Relaxed structures from a DFT study of these cases:
- bis(ethylbenzene)molybdenum adsorbed on a full inhibitor layer of aniline (bound by aniline → C6H6N* + ½ H2; 2.0 per nm²) on bare W(110)
- the reaction Mo(PhEt)2 → C16H19Mo* + H* (by C-H scission; Mo(PhEt)2 = bis(ethylbenzene)molybdenum) at a full inhibitor layer of aniline (bound by aniline → C6H6N* + ½ H2; 2.0 per nm²) on bare W(110)
- bis(ethylbenzene)molybdenum adsorbed on a full inhibitor layer of aniline (bound by aniline → C6H6N* + ½ H2; 2.0 per nm²), less one molecule per cell, on bare W(110)
- the reaction Mo(PhEt)2 → C16H19Mo* + H* (by C-H scission; Mo(PhEt)2 = bis(ethylbenzene)molybdenum) at a full inhibitor layer of aniline (bound by aniline → C6H6N* + ½ H2; 2.0 per nm²), less one molecule per cell, on bare W(110)

They can include metastable forms and reference structures, such as a clean host or a free molecule. Learned potentials proposed many of the starting structures, and made any amorphous part.

A slab (C34H38MoN3W84), relaxed in r2SCAN+rVV10 with the first 42 atoms held:
160
Lattice="12.9382 0 0 -5.9863 11.47 0 0 0 27.5" pbc="T T F"
W 3.862 0.273 6
W 11.586 0.819 6
W 6.373 1.365 6
W 1.159 1.912 6
W 8.883 2.458 6
W 3.669 3.004 6
W -1.545 3.55 6
W 6.179 4.096 6
W 0.965 4.643 6
W 8.69 5.189 6
W 3.476 5.735 6
W -1.738 6.281 6
W 5.986 6.827 6
W 0.772 7.374 6
W 8.497 7.92 6
W 3.283 8.466 6
W -1.931 9.012 6
W 5.793 9.558 6
W 0.579 10.104 6
W -4.635 10.651 6
W 3.09 11.197 6
W 0 0 8.235
W 7.724 0.546 8.235
W 2.51 1.092 8.235
W 10.235 1.639 8.235
W 5.021 2.185 8.235
W -0.193 2.731 8.235
W 7.531 3.277 8.235
W 2.317 3.823 8.235
W 10.042 4.37 8.235
W 4.828 4.916 8.235
W -0.386 5.462 8.235
W 7.338 6.008 8.235
W 2.124 6.554 8.235
W -3.09 7.101 8.235
W 4.635 7.647 8.235
W -0.579 8.193 8.235
W 7.145 8.739 8.235
W 1.931 9.285 8.235
W -3.283 9.832 8.235
W 4.441 10.378 8.235
W -0.772 10.924 8.235
W 6.377 1.341 10.448
W 8.871 2.475 10.441
W -1.716 6.274 10.45
W 3.851 0.261 10.501
W 11.591 0.832 10.478
W 1.174 1.908 10.505
W 3.69 3.008 10.508
W -1.561 3.547 10.478
W 6.183 4.08 10.464
W 0.943 4.629 10.454
W 8.693 5.215 10.459
W 3.477 5.722 10.479
W 5.965 6.815 10.486
W 0.775 7.38 10.452
W 8.48 7.947 10.454
W 3.298 8.485 10.47
W -1.955 8.994 10.482
W 5.794 9.582 10.497
W 0.574 10.088 10.465
W -4.639 10.665 10.48
W 3.101 11.208 10.475
W 7.51 3.272 12.53
W 7.691 0.533 12.601
W -0.429 5.455 12.64
W 2.14 6.581 12.572
W -3.098 7.006 12.627
W 7.15 8.722 12.599
W 1.984 9.286 12.627
W -0.729 10.866 12.596
W 2.557 1.049 12.709
W 10.164 1.656 12.691
W 5.034 2.134 12.69
W 2.236 3.924 12.717
W 10.081 4.373 12.7
W 7.373 5.971 12.651
W 4.68 7.639 12.66
W -0.507 8.152 12.664
W 4.469 10.38 12.698
W 0.02 0.026 12.759
W -0.184 2.756 12.752
W 4.964 4.885 12.815
W -3.276 9.865 12.8
N 3.753 1.84 14.408
N 9.944 3.094 14.449
N -0.546 6.907 14.412
C 3.777 3.254 14.644
C 2.634 5.44 14.565
C 4.021 6.043 14.56
C 8.664 7.154 14.551
C -1.83 7.491 14.611
C -4.419 8.637 14.59
C 10.923 2.124 14.74
C 10.449 0.751 14.81
C 2.525 3.98 14.827
C -2.953 6.597 14.779
H 4.086 7.122 14.813
C 5.474 11.16 14.759
C 0.316 1.416 14.898
C -0.62 2.521 14.907
H 9.059 2.875 14.9
H 7.824 6.554 14.935
C -1.969 8.932 14.871
C 12.851 0.042 14.97
C 5.041 3.859 14.994
H 1.465 8.972 14.955
H 7.542 8.977 14.966
C -3.29 9.467 15.001
C 5.139 5.263 15.064
H 1.879 6.011 15.118
H 0.148 7.19 15.101
H 5.184 10.178 15.142
H 4.124 1.276 15.168
H 1.326 1.623 15.232
H -2.798 5.619 15.22
H 9.52 0.545 15.331
H 5.866 3.228 15.307
H -1.149 9.448 15.364
H -0.407 3.395 15.518
H 5.998 5.745 15.508
H -5.416 10.821 15.476
H 0.391 11.162 15.474
H 1.82 3.629 15.577
H -3.443 10.358 15.597
C 1.832 9.575 15.8
C 1.191 10.795 16.116
H 3.363 8.149 16.383
C 2.894 9.1 16.603
H 0.448 5.954 16.877
H -1.27 7.667 17.148
C 7.618 0.084 17.227
H 7.127 1.021 17.474
C 3.342 9.876 17.7
H 9.857 2.142 17.783
C 0.731 5.985 17.934
H 11.119 0.947 18.047
H 1.814 5.831 17.976
C -0.712 8.067 17.988
Mo 1.114 9.46 17.968
C 2.723 11.111 18.021
H -1.928 9.861 18.132
H 0.261 3.884 18.237
H 4.159 9.519 18.319
C 10.305 1.489 18.535
C 0.388 7.334 18.5
C -1.091 9.313 18.55
H -1.073 4.982 18.607
C 0.01 4.854 18.671
C 9.266 0.517 19.104
H 10.731 2.117 19.32
H 8.453 1.075 19.578
C 1.111 7.876 19.596
H 0.284 4.839 19.728
C -0.377 9.831 19.658
H 3.736 11.365 19.88
H 1.969 7.339 19.985
H -0.657 10.784 20.09
C 0.724 9.111 20.18
H 1.291 9.516 21.01

A slab (C34H38MoN3W84), relaxed in r2SCAN+rVV10 with the first 42 atoms held:
160
Lattice="12.9382 0 0 -5.9863 11.47 0 0 0 27.5" pbc="T T F"
W 3.862 0.273 6
W 11.586 0.819 6
W 6.373 1.365 6
W 1.159 1.912 6
W 8.883 2.458 6
W 3.669 3.004 6
W -1.545 3.55 6
W 6.179 4.096 6
W 0.965 4.643 6
W 8.69 5.189 6
W 3.476 5.735 6
W -1.738 6.281 6
W 5.986 6.827 6
W 0.772 7.374 6
W 8.497 7.92 6
W 3.283 8.466 6
W -1.931 9.012 6
W 5.793 9.558 6
W 0.579 10.104 6
W -4.635 10.651 6
W 3.09 11.197 6
W 0 0 8.235
W 7.724 0.546 8.235
W 2.51 1.092 8.235
W 10.235 1.639 8.235
W 5.021 2.185 8.235
W -0.193 2.731 8.235
W 7.531 3.277 8.235
W 2.317 3.823 8.235
W 10.042 4.37 8.235
W 4.828 4.916 8.235
W -0.386 5.462 8.235
W 7.338 6.008 8.235
W 2.124 6.554 8.235
W -3.09 7.101 8.235
W 4.635 7.647 8.235
W -0.579 8.193 8.235
W 7.145 8.739 8.235
W 1.931 9.285 8.235
W -3.283 9.832 8.235
W 4.441 10.378 8.235
W -0.772 10.924 8.235
W 6.377 1.34 10.448
W 8.871 2.474 10.44
W -1.716 6.275 10.449
W 3.851 0.261 10.501
W 11.59 0.832 10.479
W 1.173 1.908 10.504
W 3.689 3.007 10.508
W -1.561 3.548 10.478
W 6.184 4.079 10.463
W 0.943 4.63 10.454
W 8.693 5.216 10.458
W 3.477 5.722 10.48
W 5.966 6.815 10.486
W 0.775 7.379 10.452
W 8.48 7.948 10.454
W 3.298 8.485 10.471
W -1.955 8.995 10.482
W 5.793 9.582 10.498
W 0.573 10.089 10.467
W -4.64 10.665 10.479
W 3.101 11.208 10.475
W 7.511 3.271 12.527
W 7.692 0.53 12.604
W -0.429 5.457 12.642
W 2.14 6.583 12.571
W -3.098 7.007 12.628
W 7.148 8.722 12.6
W 1.982 9.29 12.629
W -0.728 10.867 12.601
W 2.554 1.048 12.709
W 10.162 1.657 12.69
W 5.033 2.133 12.693
W 2.237 3.924 12.714
W 10.083 4.376 12.697
W 7.373 5.971 12.651
W 4.68 7.637 12.662
W -0.506 8.152 12.661
W 4.465 10.378 12.7
W 0.016 0.027 12.759
W -0.184 2.756 12.75
W 4.969 4.881 12.81
W -3.278 9.867 12.799
N 3.748 1.829 14.41
N 9.943 3.105 14.446
N -0.545 6.917 14.412
C 3.781 3.241 14.646
C 2.649 5.434 14.559
C 4.041 6.03 14.55
C 8.665 7.162 14.558
C -1.829 7.503 14.606
C -4.419 8.646 14.592
C 10.918 2.133 14.741
C 10.439 0.763 14.814
C 2.534 3.975 14.824
C -2.951 6.609 14.783
H 4.122 7.111 14.798
C 5.46 11.168 14.756
C 0.309 1.415 14.897
C -0.623 2.524 14.904
H 9.058 2.893 14.9
H 7.826 6.566 14.948
C -1.968 8.946 14.865
C 12.838 0.042 14.969
C 5.049 3.841 14.989
H 7.543 8.986 14.967
H 1.177 9.192 14.964
C -3.291 9.477 15
C 5.155 5.246 15.056
H 1.892 6.004 15.112
H 0.145 7.199 15.108
H 5.163 10.187 15.137
H 4.126 1.261 15.163
H 1.319 1.619 15.233
H -2.793 5.632 15.225
H 9.509 0.557 15.335
H 5.872 3.207 15.302
H -1.15 9.463 15.364
H -0.405 3.398 15.511
H 6.016 5.722 15.504
H -5.434 10.819 15.479
H 1.826 3.629 15.573
H -3.445 10.369 15.594
C 1.673 9.515 15.889
H 0.583 11.383 15.973
H 2.88 7.727 16.075
H 5.619 8.23 16.468
C 2.639 8.689 16.507
C 1.317 10.753 16.468
H 0.265 5.686 16.783
H -1.418 7.465 17.056
C 5.72 8.485 17.528
H 6.02 9.534 17.587
C 3.295 9.096 17.696
C 1.933 11.16 17.677
C 0.476 5.662 17.857
C -0.871 7.811 17.926
H 6.522 7.874 17.948
H 1.543 5.446 17.966
Mo 1.028 9.101 18.04
H 7.645 0.63 18.142
H -0.115 3.579 18.063
H -2 9.657 18.083
H 4.119 7.194 18.179
C 4.397 8.248 18.265
C 2.927 10.339 18.274
H -1.42 4.732 18.36
C -0.353 4.549 18.504
C 0.171 7.007 18.455
C -1.206 9.057 18.513
H 3.398 10.652 19.2
H 4.516 8.464 19.33
H -0.164 4.494 19.578
C 0.865 7.471 19.605
C -0.517 9.501 19.668
H 1.669 6.872 20.019
H -0.77 10.451 20.124
C 0.516 8.704 20.215
H 1.059 9.046 21.089

A slab (C34H38MoN3W84), relaxed in r2SCAN+rVV10 with the first 42 atoms held:
160
Lattice="12.9382 0 0 -5.9863 11.47 0 0 0 27.5" pbc="T T F"
W 3.862 0.273 6
W 11.586 0.819 6
W 6.373 1.365 6
W 1.159 1.912 6
W 8.883 2.458 6
W 3.669 3.004 6
W -1.545 3.55 6
W 6.179 4.096 6
W 0.965 4.643 6
W 8.69 5.189 6
W 3.476 5.735 6
W -1.738 6.281 6
W 5.986 6.827 6
W 0.772 7.374 6
W 8.497 7.92 6
W 3.283 8.466 6
W -1.931 9.012 6
W 5.793 9.558 6
W 0.579 10.104 6
W -4.635 10.651 6
W 3.09 11.197 6
W 0 0 8.235
W 7.724 0.546 8.235
W 2.51 1.092 8.235
W 10.235 1.639 8.235
W 5.021 2.185 8.235
W -0.193 2.731 8.235
W 7.531 3.277 8.235
W 2.317 3.823 8.235
W 10.042 4.37 8.235
W 4.828 4.916 8.235
W -0.386 5.462 8.235
W 7.338 6.008 8.235
W 2.124 6.554 8.235
W -3.09 7.101 8.235
W 4.635 7.647 8.235
W -0.579 8.193 8.235
W 7.145 8.739 8.235
W 1.931 9.285 8.235
W -3.283 9.832 8.235
W 4.441 10.378 8.235
W -0.772 10.924 8.235
W 6.373 1.341 10.445
W 8.867 2.472 10.442
W -1.715 6.274 10.445
W 8.478 7.947 10.447
W 3.854 0.259 10.498
W 11.587 0.837 10.469
W 1.174 1.906 10.499
W 3.689 3.007 10.503
W -1.565 3.546 10.476
W 6.181 4.083 10.463
W 0.943 4.632 10.45
W 8.693 5.215 10.455
W 3.475 5.725 10.483
W 5.964 6.812 10.484
W 0.79 7.396 10.471
W 3.301 8.478 10.474
W -1.954 8.992 10.478
W 5.792 9.579 10.49
W 0.575 10.084 10.478
W -4.637 10.665 10.47
W 3.089 11.192 10.489
W 7.505 3.281 12.532
W 7.669 0.549 12.601
W -0.433 5.45 12.629
W 7.368 5.975 12.646
W 2.141 6.576 12.579
W -3.106 7.002 12.612
W 7.16 8.725 12.59
W -0.745 10.87 12.583
W 0.028 0.02 12.741
W 2.561 1.044 12.707
W 10.167 1.654 12.685
W 5.019 2.155 12.683
W -0.182 2.753 12.742
W 2.246 3.905 12.702
W 10.078 4.373 12.703
W 4.68 7.609 12.674
W -0.517 8.156 12.663
W 4.486 10.402 12.667
W 4.963 4.911 12.822
W -3.278 9.859 12.792
W 1.957 9.306 12.851
H 3.752 8.991 13.724
N 3.775 1.778 14.416
N 9.976 3.088 14.447
N -0.559 6.871 14.381
C 8.656 7.149 14.535
C 2.612 5.357 14.571
C 3.977 6.006 14.622
C -1.834 7.464 14.593
C -4.412 8.634 14.583
C 10.971 2.124 14.718
C 3.792 3.186 14.655
C 5.526 11.159 14.697
C 10.496 0.748 14.768
C 2.535 3.897 14.813
C -2.964 6.578 14.756
C 12.899 0.037 14.936
C 0.362 1.412 14.863
C -0.575 2.52 14.897
H 9.104 2.862 14.919
H 7.809 6.555 14.918
C -1.959 8.904 14.854
H 7.416 0.383 14.978
C 5.046 3.816 14.984
H 4.008 7.056 14.955
H 0.148 7.172 15.047
H 7.553 8.982 14.962
C -3.275 9.453 14.99
C 1.655 9.664 15.046
C 5.112 5.224 15.08
H 1.815 5.873 15.111
H 5.231 10.189 15.091
H 4.184 1.21 15.153
H 1.372 1.61 15.199
H -2.818 5.602 15.205
H 9.598 0.525 15.342
H 5.891 3.204 15.284
H -1.129 9.426 15.319
H -0.359 3.387 15.514
H 1.82 3.527 15.541
H 5.964 5.712 15.533
H -5.374 10.818 15.456
H -3.414 10.34 15.596
C 1.254 10.934 15.562
H 1.954 7.631 15.762
C 1.518 8.597 15.993
H 5.521 8.544 16.26
C 0.503 11.09 16.762
H -1.048 6.485 16.896
H 5.441 11.063 16.999
H 6.136 0.602 17.066
C 0.753 8.689 17.201
C 5.456 8.341 17.336
H 4.999 7.351 17.432
H 7.495 7.589 17.433
Mo 2.454 10.139 17.392
C 0.209 9.951 17.552
C 4.689 10.737 17.702
H 1.253 6.722 17.842
H 7.344 9.304 17.817
C -0.904 6.896 17.896
C 6.865 8.329 17.932
C 4.557 9.357 17.987
H 9.957 1.286 18.054
C 0.499 7.483 18.067
H -1.669 7.66 18.052
C 9.841 0.24 18.31
H -0.366 10.052 18.468
H -1.075 6.092 18.614
C 3.584 8.961 18.945
H 6.838 8.093 18.998
H 0.643 7.765 19.115
H 3.461 7.91 19.182
C 2.911 11.308 19.284
C 2.785 9.937 19.605
H 8.261 0.568 19.769
H 2.043 9.622 20.329

A slab (C34H38MoN3W84), relaxed in r2SCAN+rVV10 with the first 42 atoms held:
160
Lattice="12.9382 0 0 -5.9863 11.47 0 0 0 27.5" pbc="T T F"
W 3.862 0.273 6
W 11.586 0.819 6
W 6.373 1.365 6
W 1.159 1.912 6
W 8.883 2.458 6
W 3.669 3.004 6
W -1.545 3.55 6
W 6.179 4.096 6
W 0.965 4.643 6
W 8.69 5.189 6
W 3.476 5.735 6
W -1.738 6.281 6
W 5.986 6.827 6
W 0.772 7.374 6
W 8.497 7.92 6
W 3.283 8.466 6
W -1.931 9.012 6
W 5.793 9.558 6
W 0.579 10.104 6
W -4.635 10.651 6
W 3.09 11.197 6
W 0 0 8.235
W 7.724 0.546 8.235
W 2.51 1.092 8.235
W 10.235 1.639 8.235
W 5.021 2.185 8.235
W -0.193 2.731 8.235
W 7.531 3.277 8.235
W 2.317 3.823 8.235
W 10.042 4.37 8.235
W 4.828 4.916 8.235
W -0.386 5.462 8.235
W 7.338 6.008 8.235
W 2.124 6.554 8.235
W -3.09 7.101 8.235
W 4.635 7.647 8.235
W -0.579 8.193 8.235
W 7.145 8.739 8.235
W 1.931 9.285 8.235
W -3.283 9.832 8.235
W 4.441 10.378 8.235
W -0.772 10.924 8.235
W 6.373 1.34 10.445
W 8.867 2.473 10.441
W -1.715 6.274 10.445
W 8.478 7.947 10.448
W 3.853 0.259 10.498
W 11.587 0.837 10.469
W 1.174 1.906 10.499
W 3.689 3.007 10.503
W -1.564 3.546 10.476
W 6.181 4.083 10.463
W 0.942 4.632 10.45
W 8.693 5.215 10.455
W 3.475 5.725 10.483
W 5.965 6.812 10.484
W 0.79 7.396 10.471
W 3.301 8.478 10.475
W -1.954 8.992 10.478
W 5.792 9.579 10.49
W 0.575 10.084 10.477
W -4.637 10.664 10.47
W 3.088 11.191 10.489
W 7.505 3.281 12.531
W 7.669 0.55 12.597
W -0.433 5.45 12.629
W 7.368 5.975 12.647
W 2.141 6.576 12.578
W -3.107 7.001 12.615
W 7.159 8.725 12.591
W -0.744 10.87 12.583
W 0.026 0.02 12.742
W 2.561 1.043 12.706
W 10.167 1.655 12.685
W 5.02 2.154 12.682
W -0.182 2.752 12.742
W 2.245 3.904 12.703
W 10.079 4.373 12.703
W 4.68 7.608 12.675
W -0.518 8.157 12.661
W 4.485 10.401 12.668
W 4.963 4.91 12.822
W -3.278 9.859 12.791
W 1.955 9.309 12.854
H 3.748 8.991 13.725
N 3.774 1.778 14.415
N 9.97 3.087 14.448
N -0.555 6.875 14.379
C 8.661 7.149 14.54
C 2.61 5.356 14.571
C 3.976 6.004 14.622
C -1.829 7.466 14.597
C -4.408 8.634 14.585
C 10.962 2.122 14.723
C 3.791 3.185 14.654
C 5.519 11.157 14.699
C 10.488 0.746 14.771
C 2.534 3.895 14.813
C -2.959 6.579 14.76
C 12.892 0.035 14.936
C 0.354 1.41 14.864
C -0.584 2.517 14.896
H 9.095 2.863 14.914
H 7.814 6.556 14.924
C -1.956 8.906 14.852
H 7.327 0.355 15.011
C 5.045 3.815 14.984
H 4.009 7.055 14.954
H 0.156 7.183 15.038
H 7.556 8.981 14.963
C -3.272 9.454 14.989
C 5.111 5.223 15.081
H 1.812 5.87 15.111
C 1.646 9.648 15.055
H 5.224 10.186 15.092
H 4.181 1.208 15.153
H 1.364 1.609 15.2
H -2.811 5.602 15.207
H 9.584 0.52 15.335
H 5.889 3.203 15.286
H -1.126 9.43 15.316
H -0.367 3.384 15.514
H 1.819 3.525 15.542
H 5.962 5.711 15.534
H -5.382 10.817 15.459
H -3.411 10.341 15.596
C 1.207 10.898 15.59
H 2.019 7.618 15.747
C 1.552 8.567 15.991
H 5.501 8.531 16.293
H -0.814 6.251 16.828
C 0.458 11.013 16.797
H 5.41 11.06 16.996
H 6.061 0.508 17.116
C 0.789 8.616 17.204
C 5.447 8.346 17.373
Mo 2.438 10.119 17.405
H 5.004 7.352 17.49
H 7.498 7.623 17.47
C 0.203 9.854 17.572
C 4.663 10.74 17.707
C -0.763 6.7 17.821
H 7.323 9.345 17.82
H 1.401 6.69 17.872
H -1.59 7.408 17.907
H 9.923 1.288 18.038
C 6.86 8.365 17.958
C 4.542 9.363 18.015
C 0.582 7.393 18.058
C 9.814 0.245 18.308
H -0.371 9.924 18.491
H -0.918 5.905 18.554
H 6.844 8.152 19.029
C 3.572 8.974 18.977
H 0.654 7.686 19.11
H 3.455 7.926 19.229
C 2.881 11.321 19.281
C 2.757 9.952 19.616
H 8.216 0.583 19.743
H 2.01 9.641 20.337

A slab (C28H32MoN2W84), relaxed in r2SCAN+rVV10 with the first 42 atoms held:
147
Lattice="12.9382 0 0 -5.9863 11.47 0 0 0 27.5" pbc="T T F"
W 3.862 0.273 6
W 11.586 0.819 6
W 6.373 1.365 6
W 1.159 1.912 6
W 8.883 2.458 6
W 3.669 3.004 6
W -1.545 3.55 6
W 6.179 4.096 6
W 0.965 4.643 6
W 8.69 5.189 6
W 3.476 5.735 6
W -1.738 6.281 6
W 5.986 6.827 6
W 0.772 7.374 6
W 8.497 7.92 6
W 3.283 8.466 6
W -1.931 9.012 6
W 5.793 9.558 6
W 0.579 10.104 6
W -4.635 10.651 6
W 3.09 11.197 6
W 0 0 8.235
W 7.724 0.546 8.235
W 2.51 1.092 8.235
W 10.235 1.639 8.235
W 5.021 2.185 8.235
W -0.193 2.731 8.235
W 7.531 3.277 8.235
W 2.317 3.823 8.235
W 10.042 4.37 8.235
W 4.828 4.916 8.235
W -0.386 5.462 8.235
W 7.338 6.008 8.235
W 2.124 6.554 8.235
W -3.09 7.101 8.235
W 4.635 7.647 8.235
W -0.579 8.193 8.235
W 7.145 8.739 8.235
W 1.931 9.285 8.235
W -3.283 9.832 8.235
W 4.441 10.378 8.235
W -0.772 10.924 8.235
W 6.379 1.331 10.437
W 8.873 2.478 10.437
W 6.176 4.074 10.442
W 0.782 7.374 10.434
W 3.861 0.278 10.506
W 11.588 0.827 10.482
W 1.169 1.898 10.502
W 3.685 3.004 10.48
W -1.571 3.541 10.474
W 0.938 4.644 10.451
W 8.705 5.206 10.454
W 3.466 5.735 10.451
W -1.741 6.287 10.479
W 5.97 6.832 10.477
W 8.501 7.93 10.495
W 3.292 8.474 10.484
W -1.924 9.014 10.48
W 5.804 9.577 10.507
W 0.582 10.085 10.468
W -4.646 10.659 10.472
W 3.104 11.205 10.476
W 7.473 3.267 12.536
W 7.302 5.953 12.546
W 7.7 0.548 12.58
W 5.048 2.177 12.65
W -0.404 5.44 12.58
W 4.662 7.638 12.642
W 1.949 9.308 12.634
W 2.579 1.126 12.716
W 10.151 1.656 12.693
W -0.214 2.71 12.739
W 2.215 3.88 12.669
W 10.068 4.395 12.725
W 4.799 4.933 12.722
W 2.095 6.586 12.669
W -0.571 8.184 12.661
W -3.259 9.85 12.674
W 4.492 10.355 12.692
W -5.946 11.447 12.744
W -3.018 7.056 12.777
W 7.23 8.65 12.768
W -0.72 10.883 12.77
N 3.94 2.325 14.409
N 9.987 3.048 14.445
C 7.893 6.868 14.499
H 5.695 0.183 14.58
C 3.643 3.736 14.556
H 7.094 6.054 14.551
Mo -2.002 9.136 14.637
C 10.99 2.092 14.703
C 4.182 6.139 14.717
C 5.537 11.124 14.732
C 10.508 0.714 14.778
C 2.232 4.005 14.818
C 1.815 5.394 14.814
C 9.23 6.254 14.756
C 0.371 1.368 14.882
C -0.557 2.489 14.894
H 9.122 2.823 14.932
C 4.646 4.754 14.867
C 2.749 6.47 14.853
H 1.443 9.097 14.943
C 12.904 0.006 14.965
H 9.166 5.22 15.091
H 4.858 6.89 15.135
H 5.247 10.138 15.1
H 1.936 10.776 15.058
H 1.388 1.563 15.209
H 0.82 5.59 15.2
H -1.19 5.654 15.237
C 7.473 8.059 15.224
H 3.186 0.185 15.345
H 4.162 1.842 15.277
H -5.322 10.749 15.345
C -0.76 10.854 15.303
H 9.611 0.532 15.364
H 5.535 4.503 15.431
H 2.488 7.345 15.429
H 6.413 8.254 15.351
H -0.352 3.34 15.539
H 1.707 3.319 15.468
C -2.73 7.081 15.472
C 1.585 9.93 15.673
C -2.039 11.16 15.931
C -1.54 6.331 16.029
C 8.371 8.623 16.136
H -0.715 7.022 16.245
H 3.58 9.308 16.158
C 0.231 10.275 16.204
C -3.256 8.16 16.286
C 2.653 9.549 16.682
H -4.908 9.408 16.804
H 10.29 4.775 17.064
H -2.686 8.489 17.152
C -1.877 5.518 17.279
H 2.373 8.67 17.267
C -2.251 11.036 17.313
H 2.857 10.367 17.377
C -0.06 10.101 17.544
H -0.994 4.987 17.644
H -3.203 11.355 17.724
H -2.242 6.159 18.084
C -1.278 10.503 18.125
H 0.696 9.666 18.185
H -1.434 10.394 19.191

A slab (C28H32MoN2W84), relaxed in r2SCAN+rVV10 with the first 42 atoms held:
147
Lattice="12.9382 0 0 -5.9863 11.47 0 0 0 27.5" pbc="T T F"
W 3.862 0.273 6
W 11.586 0.819 6
W 6.373 1.365 6
W 1.159 1.912 6
W 8.883 2.458 6
W 3.669 3.004 6
W -1.545 3.55 6
W 6.179 4.096 6
W 0.965 4.643 6
W 8.69 5.189 6
W 3.476 5.735 6
W -1.738 6.281 6
W 5.986 6.827 6
W 0.772 7.374 6
W 8.497 7.92 6
W 3.283 8.466 6
W -1.931 9.012 6
W 5.793 9.558 6
W 0.579 10.104 6
W -4.635 10.651 6
W 3.09 11.197 6
W 0 0 8.235
W 7.724 0.546 8.235
W 2.51 1.092 8.235
W 10.235 1.639 8.235
W 5.021 2.185 8.235
W -0.193 2.731 8.235
W 7.531 3.277 8.235
W 2.317 3.823 8.235
W 10.042 4.37 8.235
W 4.828 4.916 8.235
W -0.386 5.462 8.235
W 7.338 6.008 8.235
W 2.124 6.554 8.235
W -3.09 7.101 8.235
W 4.635 7.647 8.235
W -0.579 8.193 8.235
W 7.145 8.739 8.235
W 1.931 9.285 8.235
W -3.283 9.832 8.235
W 4.441 10.378 8.235
W -0.772 10.924 8.235
W 6.381 1.325 10.441
W 8.875 2.478 10.442
W 0.775 7.385 10.428
W -4.636 10.681 10.443
W 3.865 0.274 10.514
W 11.59 0.831 10.473
W 1.177 1.914 10.506
W 3.687 3.007 10.483
W -1.572 3.538 10.473
W 6.188 4.085 10.455
W 0.939 4.645 10.453
W 8.703 5.21 10.468
W 3.47 5.739 10.467
W -1.737 6.28 10.471
W 5.966 6.817 10.477
W 8.49 7.931 10.459
W 3.293 8.476 10.492
W -1.927 9.011 10.488
W 5.792 9.561 10.503
W 0.574 10.082 10.483
W 3.103 11.197 10.476
W 7.504 3.27 12.54
W 7.691 0.544 12.577
W 5.065 2.149 12.639
W -0.411 5.444 12.558
W 7.372 5.975 12.608
W 2.112 6.585 12.637
W 7.156 8.703 12.578
W 1.941 9.305 12.636
W -3.3 9.868 12.629
W 2.593 1.142 12.732
W 10.176 1.631 12.68
W -0.192 2.72 12.75
W 2.227 3.922 12.708
W 4.879 4.894 12.704
W 4.611 7.597 12.738
W -0.576 8.168 12.685
W 4.469 10.375 12.708
W -5.925 11.461 12.713
W 10.079 4.375 12.756
W -3.078 7.046 12.752
W -0.741 10.841 12.825
N 3.936 2.253 14.398
N 10.018 2.95 14.438
C 8.483 6.818 14.515
H 5.673 0.115 14.643
C 3.75 3.68 14.558
C 10.589 0.62 14.737
C 11.054 2.019 14.664
C 2.141 5.539 14.691
H 7.559 6.171 14.672
Mo -2.12 9.126 14.692
C 5.652 11.062 14.725
C 0.453 1.35 14.843
C 2.377 4.097 14.832
C 4.598 6.003 14.82
C 9.729 6.1 14.804
C 3.234 6.526 14.76
C -0.507 2.443 14.894
H 9.168 2.715 14.947
C 4.847 4.579 14.88
H 7.456 8.725 14.865
C -5.912 11.444 14.94
H 9.598 5.042 15.037
H 1.468 9.012 14.966
H 1.916 10.71 15.035
C 8.402 8.184 15.052
H 5.389 10.069 15.092
H 1.463 1.581 15.171
H -0.673 5.446 15.165
H 1.226 5.881 15.151
H 4.19 1.764 15.254
H 5.761 4.196 15.318
H 5.353 6.641 15.274
H 9.717 0.437 15.362
H 3.03 7.399 15.365
H -5.2 10.747 15.36
C -0.769 10.785 15.365
H 3.196 0.151 15.481
H -0.315 3.276 15.559
H 1.809 3.532 15.567
C -2.228 6.803 15.653
C 1.598 9.867 15.674
C -1.006 6.028 16.04
C -2.019 11.106 16.039
H 3.633 9.371 16.132
C -3.817 8.565 16.202
C 0.25 10.2 16.232
H -0.2 6.718 16.309
C -2.644 7.833 16.518
C 2.699 9.544 16.668
H -4.142 9.39 16.819
H -2.047 4.338 16.934
C -1.279 5.068 17.201
H 2.481 8.644 17.248
H -2.037 8.117 17.372
H 2.858 10.367 17.369
C -2.174 11.003 17.433
H -0.376 4.521 17.48
C 0.012 10.047 17.585
H -3.1 11.348 17.881
H -1.626 5.618 18.079
H 0.79 9.615 18.202
C -1.176 10.467 18.21
H -1.289 10.375 19.282
